Relaxed point defects in PaCoSi3 (I4mm)

Each is one defect in a periodic cell, named by the atoms that it adds and removes. Nearby atoms may have rearranged, and its site needn't be the most stable one. Unless it was free, the lattice is the bulk crystal's, which may come from another functional.

One interstitial H atom (Co2HPa2Si6), relaxed in r2SCAN with the lattice free:
11
Lattice="2.0278 -2.028 -4.7289 -2.028 2.0279 -4.7289 4.0548 4.0548 -0.0001" pbc="T T T"
Pa 0.018 0.007 -9.427
Si 2.045 2.034 -8.803
H 2.045 2.034 -6.821
Co 0.018 0.007 -6.279
Pa 2.045 2.034 -4.718
Si 0.018 0.007 -4.049
Si 1.997 0.011 -2.462
Si 0.022 1.986 -2.462
Si 4.069 2.082 -2.462
Si 2.093 4.058 -2.462
Co 2.045 2.034 -1.553
